Relaxed crystal structures

LiWSbO6 (P312), relaxed in r2SCAN+rVV10:
{"group": "P312", "cell": {"a": 4.928, "c": 4.41}, "sites": [["W", "1a", 0, 0, 0], ["Li", "1d", "1/3", "2/3", 0.5], ["Sb", "1f", "2/3", "1/3", 0.5], ["O", "6l", 0.3246, 0.012, 0.2493]]}

LiBiWO6 (P312), relaxed in r2SCAN+rVV10:
{"group": "P312", "cell": {"a": 5.05, "c": 4.482}, "sites": [["W", "1a", 0, 0, 0], ["Li", "1d", "1/3", "2/3", 0.5], ["Bi", "1f", "2/3", "1/3", 0.5], ["O", "6l", 0.3111, -0.0035, 0.2426]]}

LiTaWO6 (R3), relaxed in r2SCAN+rVV10:
{"group": "R3", "cell": {"a": 5.103, "c": 13.631}, "sites": [["W", "3a", 0, 0, 0], ["Ta", "3a", 0, 0, 0.5038], ["Li", "3a", 0, 0, 0.2842], ["O", "9b", 0.0724, 0.337, 0.0676], ["O", "9b", -0.3421, -0.0454, 0.5728]]}

GaAlWO6 (P312), relaxed in r2SCAN+rVV10:
{"group": "P312", "cell": {"a": 4.815, "c": 4.295}, "sites": [["W", "1a", 0, 0, 0], ["Ga", "1d", "1/3", "2/3", 0.5], ["Al", "1f", "2/3", "1/3", 0.5], ["O", "6l", 0.3331, 0.0109, 0.2559]]}

InAlWO6 (P312), relaxed in r2SCAN+rVV10:
{"group": "P312", "cell": {"a": 4.992, "c": 4.352}, "sites": [["W", "1a", 0, 0, 0], ["In", "1d", "1/3", "2/3", 0.5], ["Al", "1f", "2/3", "1/3", 0.5], ["O", "6l", 0.3335, 0.0336, 0.2512]]}

ZnGeWO6 (P312), relaxed in r2SCAN+rVV10:
{"group": "P312", "cell": {"a": 4.881, "c": 4.326}, "sites": [["W", "1a", 0, 0, 0], ["Zn", "1d", "1/3", "2/3", 0.5], ["Ge", "1f", "2/3", "1/3", 0.5], ["O", "6l", 0.3352, 0.0248, 0.254]]}

GaAlWO6 (P42nm), relaxed in r2SCAN+rVV10:
{"group": "P4_2nm", "cell": {"a": 4.52, "c": 8.729}, "sites": [["W", "2a", 0, 0, 0], ["Ga", "2a", 0, 0, 0.3354], ["Al", "2a", 0, 0, 0.6637], ["O", "4c", 0.3016, 0.3016, 0.004], ["O", "4c", 0.3073, 0.3073, 0.3315], ["O", "4c", 0.297, 0.297, 0.6584]]}

GaAlWO6 (P-421m), relaxed in r2SCAN+rVV10:
{"group": "P-42_1m", "cell": {"a": 4.518, "c": 8.745}, "sites": [["W", "2c", 0, 0.5, 0.2448], ["Ga", "2c", 0, 0.5, 0.5884], ["Al", "2c", 0, 0.5, 0.9165], ["O", "4e", 0.3017, 0.8017, 0.241], ["O", "4e", 0.3039, 0.8039, 0.59], ["O", "4e", 0.3012, 0.8012, 0.9172]]}
